Relaxed crystal structures

KIO2F2 (Pca21), relaxed in PBE0:
{"group": "Pca2_1", "cell": {"a": 8.512, "b": 6.039, "c": 8.539}, "sites": [["K", "4a", 0.2156, 0.0346, 0], ["I", "4a", -0.0007, 0.4344, 0.2838], ["O", "4a", 0.0407, 0.6525, 0.978], ["O", "4a", 0.1951, 0.339, 0.259], ["F", "4a", 0.0708, 0.7273, 0.3629], ["F", "4a", 0.0802, 0.8608, 0.7058]]}

KPO2F2 (Pnma), relaxed in PBE0:
{"group": "Pnma", "cell": {"a": 8.145, "b": 6.208, "c": 7.823}, "sites": [["K", "4c", 0.1507, 0.25, 0.1419], ["P", "4c", 0.0871, 0.25, 0.6948], ["O", "8d", 0.094, 0.0418, 0.785], ["F", "4c", 0.9341, 0.25, 0.573], ["F", "4c", 0.2216, 0.25, 0.5514]]}

LiPO2F2 (Pnma), relaxed in PBE0:
{"group": "Pnma", "cell": {"a": 9.064, "b": 6.266, "c": 5.079}, "sites": [["Li", "4a", 0, 0, 0], ["P", "4c", 0.1918, 0.25, 0.5243], ["O", "4c", 0.1289, 0.25, 0.7918], ["O", "4c", 0.3515, 0.25, 0.4657], ["F", "8d", 0.1205, 0.0635, 0.3647]]}

LiPO2F2 (Cc), relaxed in PBE0:
{"group": "Cc", "cell": {"a": 7.522, "b": 8.014, "c": 5.361, "beta": 93.46}, "sites": [["Li", "4a", 0, -0.0137, 0.25], ["P", "4a", 0.3082, 0.7928, 0.1026], ["O", "4a", 0.145, 0.8771, -0.0019], ["O", "4a", 0.3758, 0.6353, -0.0006], ["F", "4a", 0.4613, 0.921, 0.1219], ["F", "4a", 0.2834, 0.7632, 0.3843]]}

NaPO2F2 (Pnma), relaxed in PBE0:
{"group": "Pnma", "cell": {"a": 9.779, "b": 6.948, "c": 5.333}, "sites": [["Na", "4a", 0, 0, 0], ["P", "4c", 0.1892, 0.25, 0.5381], ["O", "4c", 0.1283, 0.25, 0.7907], ["O", "4c", 0.3374, 0.25, 0.4892], ["F", "8d", 0.1238, 0.081, 0.3845]]}

AlBO2F2 (Pnma), relaxed in PBE0:
{"group": "Pnma", "cell": {"a": 8.166, "b": 5.723, "c": 4.481}, "sites": [["Al", "4a", 0, 0, 0], ["B", "4c", 0.1872, 0.25, 0.5135], ["O", "4c", 0.1208, 0.25, 0.805], ["O", "4c", 0.3571, 0.25, 0.4408], ["F", "8d", 0.1167, 0.0523, 0.3476]]}

Li2BeOF2 (R3m), relaxed in PBE0:
{"group": "R3m", "cell": {"a": 2.74, "c": 20.914}, "sites": [["O", "3a", 0, 0, 0], ["Be", "3a", 0, 0, 0.3587], ["F", "3a", 0, 0, 0.4343], ["Li", "3a", 0, 0, 0.8185], ["F", "3a", 0, 0, 0.2111], ["Li", "3a", 0, 0, 0.5973]]}

Li2BeOF2 (R3m), relaxed in PBE0:
{"group": "R3m", "cell": {"a": 2.749, "c": 41.373}, "sites": [["O", "3a", 0, 0, 0], ["Be", "3a", 0, 0, 0.3467], ["O", "3a", 0, 0, 0.3864], ["Be", "3a", 0, 0, 0.065], ["F", "3a", 0, 0, 0.1031], ["Li", "3a", 0, 0, 0.4625], ["F", "3a", 0, 0, 0.8252], ["Li", "3a", 0, 0, 0.1859], ["F", "3a", 0, 0, 0.5485], ["Li", "3a", 0, 0, 0.9091], ["F", "3a", 0, 0, 0.2717], ["Li", "3a", 0, 0, 0.6322]]}

Li2BeOF2 (R3m), relaxed in r2SCAN:
{"group": "R3m", "cell": {"a": 2.746, "c": 41.27}, "sites": [["O", "3a", 0, 0, 0], ["Be", "3a", 0, 0, 0.3468], ["O", "3a", 0, 0, 0.3867], ["Be", "3a", 0, 0, 0.0655], ["F", "3a", 0, 0, 0.1036], ["Li", "3a", 0, 0, 0.463], ["F", "3a", 0, 0, 0.8256], ["Li", "3a", 0, 0, 0.1862], ["F", "3a", 0, 0, 0.5487], ["Li", "3a", 0, 0, 0.9093], ["F", "3a", 0, 0, 0.2717], ["Li", "3a", 0, 0, 0.6323]]}

CsPO2F2 (Pnma), relaxed in PBE0:
{"group": "Pnma", "cell": {"a": 8.952, "b": 6.701, "c": 8.306}, "sites": [["Cs", "4c", 0.1519, 0.25, 0.1458], ["P", "4c", 0.0925, 0.25, 0.6957], ["O", "8d", 0.0994, 0.0572, 0.7807], ["F", "4c", 0.9526, 0.25, 0.5816], ["F", "4c", 0.2143, 0.25, 0.5592]]}

Li2BeOF2 (R3m), relaxed in PBE0:
{"group": "R3m", "cell": {"a": 2.751, "c": 82.407}, "sites": [["O", "3a", 0, 0, 0], ["Be", "3a", 0, 0, 0.6735], ["O", "3a", 0, 0, 0.6933], ["Be", "3a", 0, 0, 0.0329], ["O", "3a", 0, 0, 0.0529], ["Be", "3a", 0, 0, 0.7258], ["O", "3a", 0, 0, 0.7458], ["Be", "3a", 0, 0, 0.0852], ["F", "3a", 0, 0, 0.1042], ["Li", "3a", 0, 0, 0.7841], ["F", "3a", 0, 0, 0.4654], ["Li", "3a", 0, 0, 0.1459], ["F", "3a", 0, 0, 0.8271], ["Li", "3a", 0, 0, 0.5077], ["F", "3a", 0, 0, 0.1888], ["Li", "3a", 0, 0, 0.8694], ["F", "3a", 0, 0, 0.5506], ["Li", "3a", 0, 0, 0.2311], ["F", "3a", 0, 0, 0.9123], ["Li", "3a", 0, 0, 0.5928], ["F", "3a", 0, 0, 0.274], ["Li", "3a", 0, 0, 0.9546], ["F", "3a", 0, 0, 0.6357], ["Li", "3a", 0, 0, 0.3162]]}

Li2BeOF2 (Cmc21), relaxed in PBE0:
{"group": "Cmc2_1", "cell": {"a": 8.788, "b": 5.183, "c": 4.692}, "sites": [["Li", "8b", 0.1566, 0.3226, 0], ["Be", "4a", 0, 0.1322, 0.5188], ["F", "8b", 0.1474, 0.3187, 0.4101], ["O", "4a", 0, 0.1247, 0.8491]]}
